Relaxed structures from a DFT study of an adlayer of C2H5 on Al-terminated Al3Ta(110)

They can include metastable forms and reference structures, such as a clean host or a free molecule. Learned potentials proposed many of the starting structures, and made any amorphous part.

A slab (Al66C18H45Ta18), relaxed in rev-vdW-DF2 with the first 48 atoms held:
147
Lattice="10.8783 0 0 -2.7196 12.8247 0 0 0 27.5" pbc="T T F"
Al 1.36 2.138 6
Al 4.079 2.138 6
Al 6.799 2.138 6
Al 9.518 2.138 6
Al -1.36 6.412 6
Al 1.36 6.412 6
Al 4.079 6.412 6
Al 6.799 6.412 6
Al -1.36 10.687 6
Al 1.36 10.687 6
Al 4.079 10.687 6
Al 6.799 10.687 6
Al 0 0 7.36
Ta 2.72 0 7.36
Al 5.439 0 7.36
Ta 8.159 0 7.36
Ta 0 4.275 7.36
Al 2.72 4.275 7.36
Ta 5.439 4.275 7.36
Al 8.159 4.275 7.36
Al 0 8.55 7.36
Ta 2.72 8.55 7.36
Al 5.439 8.55 7.36
Ta 8.159 8.55 7.36
Al 1.36 2.138 8.72
Al 4.079 2.138 8.72
Al 6.799 2.138 8.72
Al 9.518 2.138 8.72
Al -1.36 6.412 8.72
Al 1.36 6.412 8.72
Al 4.079 6.412 8.72
Al 6.799 6.412 8.72
Al -1.36 10.687 8.72
Al 1.36 10.687 8.72
Al 4.079 10.687 8.72
Al 6.799 10.687 8.72
Ta 0 0 10.079
Al 2.72 0 10.079
Ta 5.439 0 10.079
Al 8.159 0 10.079
Al 0 4.275 10.079
Ta 2.72 4.275 10.079
Al 5.439 4.275 10.079
Ta 8.159 4.275 10.079
Ta 0 8.55 10.079
Al 2.72 8.55 10.079
Ta 5.439 8.55 10.079
Al 8.159 8.55 10.079
Al 6.81 6.407 11.332
Al 4.073 10.692 11.349
Al 1.362 2.145 11.383
Al 4.062 2.152 11.393
Al -1.366 10.672 11.449
Al 6.793 2.13 11.463
Al 9.538 2.115 11.483
Al 1.352 6.442 11.472
Al 4.104 6.434 11.457
Al 9.512 6.392 11.479
Al 1.37 10.702 11.462
Al 6.78 10.678 11.463
Ta 0.029 4.268 12.738
Ta 5.446 4.27 12.716
Ta 8.141 8.522 12.732
Ta 2.743 8.583 12.741
Ta -0.018 12.797 12.713
Ta 5.408 12.809 12.719
Al 5.407 0.045 12.956
Al 8.176 4.148 13.023
Al 2.739 4.415 12.986
Al 0 8.548 13.013
Al 5.446 8.561 12.97
Al 8.143 12.782 13.016
Al 6.805 6.387 13.895
Al 4.081 10.701 13.923
Al 1.394 2.193 13.996
Al 4.014 2.191 14.05
Al 4.13 6.44 14.248
Al 6.75 2.102 14.298
Al 9.552 2.103 14.334
Al 9.491 6.346 14.265
Al 1.367 6.425 14.31
Al -1.357 10.664 14.259
Al 1.412 10.719 14.304
Al 6.762 10.696 14.251
C 2.766 2.148 15.806
H 1.747 1.734 16.005
H 8.207 5.084 16.033
H 2.69 12.102 16.034
H 3.364 1.279 16.146
H 1.849 8.054 16.141
H 10.611 0.818 16.216
C 8.952 5.889 16.166
H 5.802 6.061 16.227
C 4.783 6.49 16.185
C 1.158 7.195 16.197
H 0.152 7.65 16.179
C 1.813 11.449 16.176
C 9.911 1.671 16.292
C 6.381 1.935 16.304
H 2.442 4.243 16.289
C -1.176 10.316 16.256
C 6.609 10.822 16.26
H 0.97 12.142 16.336
H 5.338 1.605 16.441
H 5.32 8.583 16.356
H -1.962 9.568 16.426
H -0.238 9.749 16.361
H 4.978 12.241 16.367
H 4.455 10.558 16.477
H 7.353 11.58 16.532
H -1.043 5.383 16.583
H 6.98 1.09 16.674
H 9.001 1.234 16.73
H 0.315 3.413 16.7
C 2.992 3.373 16.681
H 4.056 3.641 16.703
H 4.161 5.741 16.7
H 7.636 7.568 16.689
H 6.932 9.88 16.728
H 6.156 4.072 16.753
C 5.252 11.259 16.775
C 4.759 7.821 16.913
H -1.383 12.442 16.874
H 3.731 8.186 17.03
C 8.422 6.939 17.14
C -0.391 2.745 17.219
C 6.646 3.173 17.159
H 7.719 3.395 17.217
H 2.832 9.866 17.303
C -1.25 11.437 17.309
C 2.018 10.589 17.424
C 1.346 6.454 17.52
H 9.219 7.619 17.477
H 9.698 3.392 17.625
H 0.727 5.547 17.591
H 2.661 3.208 17.72
H 2.389 6.147 17.679
H 1.126 10.007 17.692
H 5.205 7.758 17.922
H 5.205 11.324 17.878
H -0.342 11.483 17.927
H 7.988 6.474 18.044
H -2.091 11.281 18
H 0.14 2.306 18.082
H 6.282 3.042 18.194
H 2.276 11.215 18.297
H 1.068 7.099 18.373

A slab (Al66C18H45Ta18), relaxed in rev-vdW-DF2 with the first 48 atoms held:
147
Lattice="10.8783 0 0 -2.7196 12.8247 0 0 0 27.5" pbc="T T F"
Al 1.36 2.138 6
Al 4.079 2.138 6
Al 6.799 2.138 6
Al 9.518 2.138 6
Al -1.36 6.412 6
Al 1.36 6.412 6
Al 4.079 6.412 6
Al 6.799 6.412 6
Al -1.36 10.687 6
Al 1.36 10.687 6
Al 4.079 10.687 6
Al 6.799 10.687 6
Al 0 0 7.36
Ta 2.72 0 7.36
Al 5.439 0 7.36
Ta 8.159 0 7.36
Ta 0 4.275 7.36
Al 2.72 4.275 7.36
Ta 5.439 4.275 7.36
Al 8.159 4.275 7.36
Al 0 8.55 7.36
Ta 2.72 8.55 7.36
Al 5.439 8.55 7.36
Ta 8.159 8.55 7.36
Al 1.36 2.138 8.72
Al 4.079 2.138 8.72
Al 6.799 2.138 8.72
Al 9.518 2.138 8.72
Al -1.36 6.412 8.72
Al 1.36 6.412 8.72
Al 4.079 6.412 8.72
Al 6.799 6.412 8.72
Al -1.36 10.687 8.72
Al 1.36 10.687 8.72
Al 4.079 10.687 8.72
Al 6.799 10.687 8.72
Ta 0 0 10.079
Al 2.72 0 10.079
Ta 5.439 0 10.079
Al 8.159 0 10.079
Al 0 4.275 10.079
Ta 2.72 4.275 10.079
Al 5.439 4.275 10.079
Ta 8.159 4.275 10.079
Ta 0 8.55 10.079
Al 2.72 8.55 10.079
Ta 5.439 8.55 10.079
Al 8.159 8.55 10.079
Al 6.808 6.407 11.327
Al 4.074 10.693 11.346
Al 1.363 2.146 11.375
Al 4.062 2.159 11.399
Al -1.363 10.67 11.448
Al 6.794 2.131 11.465
Al 9.543 2.109 11.486
Al 1.354 6.441 11.475
Al 4.103 6.439 11.47
Al 9.51 6.388 11.475
Al 1.374 10.704 11.464
Al 6.776 10.669 11.473
Ta 0.032 4.269 12.737
Ta 5.452 4.287 12.721
Ta 8.143 8.515 12.721
Ta 2.741 8.587 12.742
Ta -0.02 12.81 12.713
Ta 5.413 12.802 12.738
Al 5.409 0.063 12.948
Al 5.444 8.557 12.921
Al 8.181 4.157 13.008
Al 2.743 4.429 13.002
Al 0.001 8.541 13.02
Al 8.144 12.773 13.045
Al 6.806 6.396 13.896
Al 4.071 10.702 13.919
Al 1.412 2.189 13.984
Al 4.036 2.204 14.059
Al -1.376 10.659 14.231
Al 6.761 2.121 14.298
Al 9.574 2.137 14.321
Al 1.341 6.415 14.333
Al 9.481 6.362 14.255
Al 4.101 6.483 14.294
Al 1.393 10.734 14.277
Al 6.745 10.675 14.29
C 2.874 2.18 15.829
H 7.899 5.21 15.949
H 5.993 7.034 15.932
H 1.83 1.828 16.011
H 2.704 12.132 15.967
H 10.662 0.797 16.15
C 8.8 5.833 16.108
C 5.025 6.512 16.129
H 5.534 9.307 16.062
C 1.883 11.414 16.142
H 3.427 1.292 16.195
H 2.674 4.308 16.23
H 0.301 7.793 16.189
C 6.244 10.143 16.197
C -1.173 10.303 16.22
C 9.99 1.669 16.261
C 6.495 1.829 16.304
H 5.308 5.455 16.269
C 1.163 7.103 16.256
H 2.039 7.771 16.319
H 9.562 5.105 16.429
H -1.835 9.443 16.4
H -0.157 9.913 16.381
H 7.091 0.931 16.535
H 5.45 1.521 16.479
H 1.027 12.033 16.458
H 9.078 1.254 16.712
H 0.405 3.413 16.655
C 3.143 3.417 16.677
H 4.22 3.618 16.74
H 7.137 9.691 16.657
H 4.751 11.669 16.691
H 7.765 7.597 16.892
H 3.113 9.802 16.948
H -0.895 12.343 16.988
H 6.277 3.879 17.059
C 5.639 11.19 17.131
C -0.258 2.712 17.188
H 7.914 3.247 17.174
C 8.519 6.857 17.204
C -1.465 11.428 17.212
H 8.352 11.707 17.201
C 6.857 2.966 17.259
H 4.133 8.119 17.336
C 2.278 10.448 17.256
C 4.49 7.086 17.443
H 6.348 11.997 17.362
C 1.048 6.274 17.534
H -1.459 7.42 17.489
H 1.452 9.784 17.55
H 0.149 5.648 17.554
H 2.755 3.309 17.704
H 9.854 3.331 17.678
H 1.901 5.601 17.678
H 3.657 6.487 17.829
H 0.334 2.246 17.997
H 8.134 6.371 18.119
H 5.324 10.745 18.091
H 5.278 7.092 18.216
H 2.603 10.987 18.163
H -1.214 11.136 18.247
H 6.672 2.688 18.312
H 1.006 6.93 18.423

A slab (Al66C18H45Ta18), relaxed in rev-vdW-DF2 with the first 48 atoms held:
147
Lattice="10.8783 0 0 -2.7196 12.8247 0 0 0 27.5" pbc="T T F"
Al 1.36 2.138 6
Al 4.079 2.138 6
Al 6.799 2.138 6
Al 9.518 2.138 6
Al -1.36 6.412 6
Al 1.36 6.412 6
Al 4.079 6.412 6
Al 6.799 6.412 6
Al -1.36 10.687 6
Al 1.36 10.687 6
Al 4.079 10.687 6
Al 6.799 10.687 6
Al 0 0 7.36
Ta 2.72 0 7.36
Al 5.439 0 7.36
Ta 8.159 0 7.36
Ta 0 4.275 7.36
Al 2.72 4.275 7.36
Ta 5.439 4.275 7.36
Al 8.159 4.275 7.36
Al 0 8.55 7.36
Ta 2.72 8.55 7.36
Al 5.439 8.55 7.36
Ta 8.159 8.55 7.36
Al 1.36 2.138 8.72
Al 4.079 2.138 8.72
Al 6.799 2.138 8.72
Al 9.518 2.138 8.72
Al -1.36 6.412 8.72
Al 1.36 6.412 8.72
Al 4.079 6.412 8.72
Al 6.799 6.412 8.72
Al -1.36 10.687 8.72
Al 1.36 10.687 8.72
Al 4.079 10.687 8.72
Al 6.799 10.687 8.72
Ta 0 0 10.079
Al 2.72 0 10.079
Ta 5.439 0 10.079
Al 8.159 0 10.079
Al 0 4.275 10.079
Ta 2.72 4.275 10.079
Al 5.439 4.275 10.079
Ta 8.159 4.275 10.079
Ta 0 8.55 10.079
Al 2.72 8.55 10.079
Ta 5.439 8.55 10.079
Al 8.159 8.55 10.079
Al 6.81 6.412 11.333
Al 1.361 2.141 11.383
Al 4.06 2.163 11.4
Al 1.371 10.692 11.39
Al 4.071 10.7 11.38
Al 6.811 2.146 11.471
Al 9.537 2.113 11.483
Al 1.346 6.422 11.459
Al 4.109 6.434 11.456
Al 9.505 6.384 11.484
Al -1.364 10.665 11.465
Al 6.774 10.681 11.487
Ta 0.033 4.253 12.747
Ta 5.45 4.286 12.71
Ta 2.72 8.531 12.712
Ta 8.134 8.525 12.75
Ta 0.001 12.791 12.71
Ta 5.406 12.821 12.729
Al 5.419 0.104 12.966
Al 8.184 4.155 12.987
Al 2.743 4.41 12.983
Al -0.006 8.499 13.003
Al 5.417 8.585 13.006
Al 8.154 12.745 13.016
Al 6.803 6.391 13.888
Al 1.428 2.172 14.007
Al 1.403 10.717 14.038
Al 4.022 10.74 13.994
Al 4.033 2.185 14.063
Al 6.769 2.126 14.331
Al 9.573 2.054 14.318
Al 9.48 6.331 14.284
Al 1.353 6.396 14.311
Al 4.136 6.437 14.273
Al -1.327 10.641 14.309
Al 6.71 10.718 14.324
C 2.847 2.242 15.838
C 2.604 10.794 15.79
H 3.62 10.372 15.983
H 5.748 0.068 16.124
H 1.854 1.784 16.058
H 6.22 3.777 16.122
H 8.025 5.241 16.058
H 0.228 7.706 16.147
H -0.122 0.832 16.204
H 3.501 1.425 16.2
C 6.832 2.864 16.244
H 2.436 4.335 16.24
C 8.868 5.944 16.184
C 4.664 6.566 16.246
C 1.174 7.14 16.217
H 1.962 7.913 16.221
H 5.429 8.615 16.241
H 2.002 9.967 16.215
C 9.985 1.624 16.264
H 7.868 3.228 16.333
H 0.068 9.834 16.307
C -0.905 10.352 16.291
C 6.833 10.854 16.34
H 5.602 5.993 16.373
H 7.657 11.581 16.403
H 9.672 5.332 16.62
H -1.616 9.578 16.61
C 2.441 12.081 16.579
H 1.391 12.395 16.587
H 9.095 1.11 16.659
C 3.024 3.506 16.663
H 4.076 3.821 16.671
H 7.728 7.748 16.676
H 5.121 12.18 16.66
H 0.273 3.42 16.758
H 3.906 5.986 16.793
H 7.227 9.921 16.768
H -0.673 12.485 16.843
C 4.807 7.951 16.863
H 3.825 8.432 16.985
C 8.452 7.058 17.142
C -0.442 2.723 17.227
C 5.679 11.388 17.184
C -0.889 11.508 17.306
C 6.455 2.163 17.549
H 0.561 5.488 17.542
C 1.201 6.381 17.545
H -1.565 7.659 17.468
H 4.967 10.595 17.456
H 5.399 1.856 17.576
H 9.587 3.333 17.568
H 2.771 11.976 17.626
H 7.061 1.262 17.729
H 2.701 3.369 17.708
H 2.213 6.049 17.811
H -1.858 11.61 17.813
H 5.277 7.915 17.862
H 0.042 2.312 18.131
H 7.976 6.653 18.053
H -0.134 11.351 18.093
H 6.039 11.823 18.133
H 6.614 2.836 18.41
H 0.851 7.025 18.371

A slab (Al66C18H45Ta18), relaxed in rev-vdW-DF2 with the first 48 atoms held:
147
Lattice="10.8783 0 0 -2.7196 12.8247 0 0 0 27.5" pbc="T T F"
Al 1.36 2.138 6
Al 4.079 2.138 6
Al 6.799 2.138 6
Al 9.518 2.138 6
Al -1.36 6.412 6
Al 1.36 6.412 6
Al 4.079 6.412 6
Al 6.799 6.412 6
Al -1.36 10.687 6
Al 1.36 10.687 6
Al 4.079 10.687 6
Al 6.799 10.687 6
Al 0 0 7.36
Ta 2.72 0 7.36
Al 5.439 0 7.36
Ta 8.159 0 7.36
Ta 0 4.275 7.36
Al 2.72 4.275 7.36
Ta 5.439 4.275 7.36
Al 8.159 4.275 7.36
Al 0 8.55 7.36
Ta 2.72 8.55 7.36
Al 5.439 8.55 7.36
Ta 8.159 8.55 7.36
Al 1.36 2.138 8.72
Al 4.079 2.138 8.72
Al 6.799 2.138 8.72
Al 9.518 2.138 8.72
Al -1.36 6.412 8.72
Al 1.36 6.412 8.72
Al 4.079 6.412 8.72
Al 6.799 6.412 8.72
Al -1.36 10.687 8.72
Al 1.36 10.687 8.72
Al 4.079 10.687 8.72
Al 6.799 10.687 8.72
Ta 0 0 10.079
Al 2.72 0 10.079
Ta 5.439 0 10.079
Al 8.159 0 10.079
Al 0 4.275 10.079
Ta 2.72 4.275 10.079
Al 5.439 4.275 10.079
Ta 8.159 4.275 10.079
Ta 0 8.55 10.079
Al 2.72 8.55 10.079
Ta 5.439 8.55 10.079
Al 8.159 8.55 10.079
Al 6.807 6.408 11.325
Al 4.074 10.694 11.348
Al 1.359 2.144 11.377
Al 4.057 2.162 11.402
Al -1.362 10.666 11.446
Al 6.796 2.141 11.466
Al 9.54 2.109 11.479
Al 1.355 6.437 11.476
Al 4.102 6.438 11.469
Al 9.513 6.387 11.476
Al 1.378 10.704 11.467
Al 6.776 10.667 11.473
Ta 0.031 4.263 12.741
Ta 5.446 4.295 12.712
Ta 8.144 8.507 12.724
Ta 2.742 8.581 12.742
Ta -0.02 12.809 12.711
Ta 5.41 12.809 12.743
Al 5.444 8.553 12.922
Al 5.409 0.068 12.978
Al 8.178 4.162 12.976
Al 2.741 4.421 13.001
Al 0.001 8.539 13.02
Al 8.146 12.762 13.032
Al 6.804 6.391 13.898
Al 4.07 10.698 13.919
Al 1.419 2.183 13.991
Al 4.033 2.185 14.068
Al -1.374 10.659 14.227
Al 6.76 2.135 14.302
Al 9.576 2.105 14.298
Al 9.477 6.348 14.269
Al 1.343 6.421 14.334
Al 4.106 6.473 14.298
Al 1.394 10.731 14.27
Al 6.748 10.678 14.285
C 2.863 2.189 15.846
H 6.009 6.989 15.947
H 2.684 12.173 15.939
H 1.837 1.78 16.02
H 7.864 5.219 15.968
H 5.564 9.267 16.022
H 10.696 0.75 16.112
C 8.779 5.822 16.123
C 5.021 6.506 16.141
C 1.866 11.453 16.127
H 3.456 1.329 16.217
C 9.947 1.558 16.219
H 2.591 4.313 16.23
H 0.249 7.764 16.187
C 6.261 10.109 16.182
C -1.166 10.286 16.214
C 6.772 2.634 16.283
H 6.129 3.531 16.304
H 5.27 5.447 16.329
C 1.131 7.102 16.256
H 1.984 7.797 16.334
H 9.525 5.077 16.445
H -1.821 9.417 16.381
H -0.147 9.902 16.366
H 1.001 12.071 16.417
H 7.787 3.009 16.487
H 9.037 1.045 16.565
H 7.156 9.66 16.639
C 3.06 3.434 16.701
H 4.773 11.639 16.67
H 0.283 3.285 16.843
H 4.127 3.661 16.823
H 7.77 7.597 16.914
H 3.086 9.856 16.979
H -0.896 12.312 17.023
C 5.632 11.126 17.131
C 8.519 6.851 17.221
C -1.467 11.391 17.224
H 8.349 11.671 17.21
H 5.328 1.291 17.26
C -0.462 2.583 17.253
H 4.123 8.176 17.253
C 2.254 10.516 17.267
H 7.008 0.772 17.414
C 6.358 1.658 17.384
C 4.478 7.151 17.419
H 6.344 11.91 17.425
H 0.189 5.552 17.5
C 1.03 6.256 17.524
H -1.452 7.404 17.5
H 9.579 3.197 17.62
H 1.422 9.864 17.576
H 2.621 3.318 17.706
H 1.932 5.659 17.701
H 3.639 6.576 17.829
H -0.008 2.101 18.138
H 8.136 6.37 18.139
H 5.268 10.65 18.059
H 5.257 7.198 18.199
H 2.579 11.077 18.16
H -1.224 11.079 18.255
H 6.413 2.133 18.38
H 0.891 6.897 18.414

A slab (Al66C20H50Ta18), relaxed in rev-vdW-DF2 with the first 48 atoms held:
154
Lattice="10.8783 0 0 -2.7196 12.8247 0 0 0 27.5" pbc="T T F"
Al 1.36 2.138 6
Al 4.079 2.138 6
Al 6.799 2.138 6
Al 9.518 2.138 6
Al -1.36 6.412 6
Al 1.36 6.412 6
Al 4.079 6.412 6
Al 6.799 6.412 6
Al -1.36 10.687 6
Al 1.36 10.687 6
Al 4.079 10.687 6
Al 6.799 10.687 6
Al 0 0 7.36
Ta 2.72 0 7.36
Al 5.439 0 7.36
Ta 8.159 0 7.36
Ta 0 4.275 7.36
Al 2.72 4.275 7.36
Ta 5.439 4.275 7.36
Al 8.159 4.275 7.36
Al 0 8.55 7.36
Ta 2.72 8.55 7.36
Al 5.439 8.55 7.36
Ta 8.159 8.55 7.36
Al 1.36 2.138 8.72
Al 4.079 2.138 8.72
Al 6.799 2.138 8.72
Al 9.518 2.138 8.72
Al -1.36 6.412 8.72
Al 1.36 6.412 8.72
Al 4.079 6.412 8.72
Al 6.799 6.412 8.72
Al -1.36 10.687 8.72
Al 1.36 10.687 8.72
Al 4.079 10.687 8.72
Al 6.799 10.687 8.72
Ta 0 0 10.079
Al 2.72 0 10.079
Ta 5.439 0 10.079
Al 8.159 0 10.079
Al 0 4.275 10.079
Ta 2.72 4.275 10.079
Al 5.439 4.275 10.079
Ta 8.159 4.275 10.079
Ta 0 8.55 10.079
Al 2.72 8.55 10.079
Ta 5.439 8.55 10.079
Al 8.159 8.55 10.079
Al 6.804 2.138 11.338
Al 1.364 6.401 11.316
Al -1.36 10.689 11.349
Al 6.792 6.424 11.449
Al 4.079 10.689 11.444
Al 1.36 2.125 11.54
Al 4.093 2.104 11.5
Al 9.51 2.167 11.485
Al -1.34 6.432 11.481
Al 4.083 6.402 11.476
Al 1.337 10.659 11.475
Al 6.804 10.705 11.479
Ta 8.147 0.026 12.714
Ta 5.46 4.243 12.721
Ta 0.017 4.298 12.719
Ta 2.712 8.533 12.724
Ta 8.176 8.566 12.732
Ta -0.009 12.786 12.762
Al 2.758 4.233 12.946
Al -0.002 8.515 12.936
Al 2.708 12.725 12.944
Al 10.848 0.001 12.967
Al 8.18 4.392 12.967
Al 5.437 8.548 13.049
Al 6.819 2.132 13.908
Al 1.359 6.379 13.862
Al -1.376 10.679 13.928
Al 6.8 6.428 14.206
Al 4.09 10.683 14.235
Al 4.074 1.983 14.349
Al 9.525 2.193 14.295
Al 4.095 6.328 14.29
Al 1.293 10.639 14.29
Al 6.819 10.62 14.296
Al -1.309 6.373 14.386
Al 1.365 2.279 14.527
H 2.941 4.26 15.585
H 10.377 0.517 15.708
H 7.571 3.349 15.71
H 6.091 1.331 15.83
H 0.585 8.81 15.798
H 2.106 6.455 15.928
H 3.046 7.911 15.884
C 0.276 1.252 15.976
C 8.525 2.864 15.99
C 2.322 3.458 16.012
C 5.143 1.851 16.102
C 3.154 6.824 16.058
C 1.021 9.77 16.11
C 3.826 11.373 16.137
H 2.831 11.844 16.142
H 4.533 12.22 16.125
H 9.162 3.739 16.215
H 0.389 4.472 16.225
C 6.553 6.665 16.198
H 8.18 11.473 16.224
H 5.437 2.888 16.334
C -0.905 6.858 16.345
H 0.198 6.912 16.328
H 5.732 7.392 16.315
C 7.214 10.946 16.262
H -0.732 12.732 16.295
H -1.228 7.913 16.382
H 2.035 9.52 16.45
H 7.452 7.203 16.518
H -0.217 2.011 16.587
H 6.497 11.696 16.636
H 2.986 2.883 16.666
H 5.454 4.848 16.692
C 1.311 0.558 16.868
C 1.199 4.071 16.855
H 8.155 9.101 16.931
H 7.896 1.024 17.033
H 7.193 4.758 17.018
C 6.323 5.424 17.047
H -0.824 10.566 16.984
H 4.154 0.212 17.193
H 4.156 9.454 17.214
C 8.294 2.027 17.253
C 7.367 9.796 17.253
C 0.212 10.331 17.272
C 4.668 1.162 17.39
H 1.927 1.296 17.394
H 6.448 9.21 17.372
C 4.012 10.528 17.41
H 1.57 4.903 17.474
C 3.48 6.589 17.536
H 0.76 3.345 17.554
H 9.681 5.082 17.644
H -1.902 12.766 17.639
C -1.298 6.176 17.664
H 0.648 11.251 17.688
H 9.218 1.879 17.83
H 3.619 5.526 17.778
H 4.394 7.118 17.84
H 7.572 2.522 17.925
H 3.974 1.802 17.955
H 8.547 6.399 17.956
H 4.891 10.861 17.981
H 5.518 0.947 18.059
H 6.142 5.668 18.109
H 0.151 9.599 18.098
H 3.143 10.615 18.082
H 2.661 6.975 18.169
H 7.655 10.168 18.253
H -0.651 6.538 18.482

A slab (Al66C20H50Ta18), relaxed in rev-vdW-DF2 with the first 48 atoms held:
154
Lattice="10.8783 0 0 -2.7196 12.8247 0 0 0 27.5" pbc="T T F"
Al 1.36 2.138 6
Al 4.079 2.138 6
Al 6.799 2.138 6
Al 9.518 2.138 6
Al -1.36 6.412 6
Al 1.36 6.412 6
Al 4.079 6.412 6
Al 6.799 6.412 6
Al -1.36 10.687 6
Al 1.36 10.687 6
Al 4.079 10.687 6
Al 6.799 10.687 6
Al 0 0 7.36
Ta 2.72 0 7.36
Al 5.439 0 7.36
Ta 8.159 0 7.36
Ta 0 4.275 7.36
Al 2.72 4.275 7.36
Ta 5.439 4.275 7.36
Al 8.159 4.275 7.36
Al 0 8.55 7.36
Ta 2.72 8.55 7.36
Al 5.439 8.55 7.36
Ta 8.159 8.55 7.36
Al 1.36 2.138 8.72
Al 4.079 2.138 8.72
Al 6.799 2.138 8.72
Al 9.518 2.138 8.72
Al -1.36 6.412 8.72
Al 1.36 6.412 8.72
Al 4.079 6.412 8.72
Al 6.799 6.412 8.72
Al -1.36 10.687 8.72
Al 1.36 10.687 8.72
Al 4.079 10.687 8.72
Al 6.799 10.687 8.72
Ta 0 0 10.079
Al 2.72 0 10.079
Ta 5.439 0 10.079
Al 8.159 0 10.079
Al 0 4.275 10.079
Ta 2.72 4.275 10.079
Al 5.439 4.275 10.079
Ta 8.159 4.275 10.079
Ta 0 8.55 10.079
Al 2.72 8.55 10.079
Ta 5.439 8.55 10.079
Al 8.159 8.55 10.079
Al 6.798 2.135 11.331
Al 1.36 6.402 11.315
Al -1.362 10.689 11.338
Al 4.076 10.684 11.442
Al 1.36 2.13 11.54
Al 4.098 2.105 11.492
Al 9.501 2.17 11.479
Al -1.341 6.429 11.486
Al 4.082 6.4 11.478
Al 6.801 6.424 11.454
Al 1.34 10.663 11.465
Al 6.803 10.707 11.476
Ta 8.138 0.02 12.715
Ta 0.012 4.289 12.736
Ta 5.464 4.255 12.728
Ta 2.705 8.532 12.724
Ta 8.18 8.577 12.715
Ta -0.001 12.787 12.757
Al -0.003 8.527 12.93
Al 2.707 12.731 12.949
Al 10.847 0.037 12.967
Al 2.756 4.219 12.96
Al 8.181 4.384 13.024
Al 5.438 8.559 13.029
Al 6.817 2.136 13.885
Al 1.37 6.383 13.861
Al -1.387 10.684 13.908
Al 6.82 6.488 14.227
Al 4.061 10.661 14.239
Al 4.077 2.072 14.321
Al 9.518 2.172 14.284
Al 4.105 6.325 14.29
Al 1.307 10.654 14.29
Al 6.821 10.664 14.27
Al -1.3 6.394 14.364
Al 1.395 2.093 14.618
H 5.999 1.122 15.707
H 3.157 4.088 15.655
H 10.725 0.235 15.834
H -1.148 12.804 15.802
H 2.128 6.371 15.931
H 3.046 7.848 15.95
H -0.271 9.504 15.896
C 5.216 1.848 16.022
H 7.984 3.3 15.996
C 2.401 3.355 15.979
H 0.655 4.684 15.963
C 0.802 0.723 16.087
C 3.166 6.756 16.074
C 0.707 9.965 16.116
C 8.822 2.598 16.159
H 5.733 2.809 16.192
C 6.603 6.74 16.226
C 3.753 11.103 16.209
C -0.838 6.886 16.302
H 0.255 7.044 16.265
H 1.358 9.093 16.299
C 6.887 10.686 16.289
H 2.823 11.687 16.304
H 5.746 7.418 16.375
H -1.242 7.906 16.384
H 4.556 11.841 16.353
H 9.617 3.23 16.579
H 7.483 7.312 16.554
H 6.097 9.979 16.569
H 6.548 11.676 16.628
H 2.884 2.7 16.71
C 1.243 4.076 16.668
H 5.586 4.859 16.658
H -1.869 10.925 16.725
H 7.608 0.882 16.767
H 8.44 9.247 16.77
H 7.333 4.815 16.929
C 6.443 5.449 17.022
C 8.163 10.284 17.004
H 0.553 3.366 17.131
H 4.543 9.245 17.114
H 3.918 0.56 17.247
C 8.401 1.529 17.163
H -0.047 11.706 17.212
C 3.817 10.045 17.317
H 9.23 0.87 17.447
C 4.689 1.33 17.37
C 0.563 10.809 17.381
H 1.601 4.736 17.475
H 9.754 5.026 17.48
C 3.511 6.446 17.534
H 2.855 9.546 17.476
C 0.888 0.974 17.591
C -1.172 6.117 17.589
H 3.68 5.375 17.712
H 1.527 11.149 17.777
H 1.87 1.36 17.899
H 4.411 6.981 17.861
H 5.503 0.89 17.971
H 0.132 1.678 17.963
H 4.262 2.148 17.97
H 8.7 6.359 17.953
H 0.73 0.03 18.143
H 8.012 1.984 18.093
H 6.285 5.627 18.1
H 8.063 10.352 18.104
H 2.687 6.769 18.196
H 0.069 10.232 18.183
H 4.11 10.499 18.281
H -0.467 6.391 18.393
